Relaxed structures: I41/amd YSi2(103) on P63/mmc MoTe2(0001)

4 cells of YSi2(103) on 13 of MoTe2(0001), with [31-1] along [5-4-10]; the film is strained by −1.8% and −3.0% in the plane and +3.1% along its normal. The learned potential PET-MAD placed the film on the substrate, for up to three pairs of terminations. DFT then relaxed up to 6 Å on each side of the interface, with the rest of the substrate held and the rest of the film rigid, and the same atoms of each slab alone.

The strained slab of I41/amd YSi2(103) alone (64 Si and 32 Y atoms), relaxed in r2SCAN+rVV10:
96
Lattice="-1.7729 9.2123 0 -14.1833 -6.1415 0 0 0 25.6" pbc="T T F"
Si -14.797 -1.559 7.056
Si -11.251 -0.023 7.056
Si -7.705 1.512 7.056
Si -4.159 3.047 7.056
Si -13.309 -5.179 7.559
Si -9.763 -3.644 7.559
Si -6.217 -2.108 7.559
Si -2.671 -0.573 7.559
Y -13.837 1.102 7.928
Y -10.291 2.637 7.928
Y -6.745 4.172 7.928
Y -3.199 5.708 7.928
Si -12.919 3.895 8.396
Si -9.374 5.431 8.396
Si -5.828 6.966 8.396
Si -2.282 8.501 8.396
Y -12.334 -2.449 8.573
Y -8.788 -0.913 8.573
Y -5.242 0.622 8.573
Y -1.696 2.158 8.573
Si -14.955 -1.201 9.303
Si -11.409 0.334 9.303
Si -7.863 1.869 9.303
Si -4.317 3.405 9.303
Si -12.272 2.384 10.104
Si -8.726 3.92 10.104
Si -5.18 5.455 10.104
Si -1.634 6.991 10.104
Y -13.108 -5.633 10.866
Y -9.562 -4.098 10.866
Si -14.29 -2.791 10.852
Y -6.017 -2.562 10.866
Si -10.744 -1.256 10.852
Y -2.471 -1.027 10.866
Si -7.198 0.279 10.852
Si -3.653 1.815 10.852
Si -12.141 -2.905 11.645
Si -8.595 -1.369 11.645
Si -5.049 0.166 11.645
Si -1.504 1.701 11.645
Y -13.338 -0.074 11.693
Y -9.792 1.461 11.693
Y -6.246 2.997 11.693
Y -2.7 4.532 11.693
Si -12.414 2.699 12.401
Si -8.868 4.234 12.401
Si -5.322 5.77 12.401
Si -1.776 7.305 12.401
Si -11.478 -4.519 13.221
Si -7.932 -2.984 13.221
Si -4.386 -1.448 13.221
Si -0.84 0.087 13.221
Y -14.096 -3.288 13.93
Y -10.55 -1.753 13.93
Y -7.005 -0.217 13.93
Si -11.74 1.074 13.92
Y -3.459 1.318 13.93
Si -8.194 2.609 13.92
Si -4.648 4.144 13.92
Si -1.102 5.68 13.92
Y -14.333 2.271 14.74
Y -10.787 3.806 14.74
Y -7.241 5.341 14.74
Y -3.695 6.877 14.74
Si -13.149 -0.547 14.753
Si -9.603 0.989 14.753
Si -6.057 2.524 14.753
Si -2.511 4.059 14.753
Si -11.641 -4.164 15.497
Si -8.095 -2.629 15.497
Si -4.549 -1.093 15.497
Si -1.003 0.442 15.497
Si -12.492 -2.126 16.316
Si -8.946 -0.59 16.316
Si -5.4 0.945 16.316
Si -1.855 2.481 16.316
Y -15.112 -0.89 17.068
Y -11.566 0.646 17.068
Y -8.02 2.181 17.068
Si -12.746 3.486 17.119
Y -4.474 3.716 17.068
Si -9.2 5.021 17.119
Si -5.654 6.557 17.119
Si -2.108 8.092 17.119
Y -13.608 -4.458 17.738
Y -10.062 -2.923 17.738
Y -6.516 -1.387 17.738
Y -2.97 0.148 17.738
Si -14.162 1.881 18.056
Si -10.616 3.416 18.056
Si -7.07 4.952 18.056
Si -3.524 6.487 18.056
Si -12.649 -1.784 18.577
Si -9.103 -0.248 18.577
Si -5.557 1.287 18.577
Si -2.011 2.822 18.577
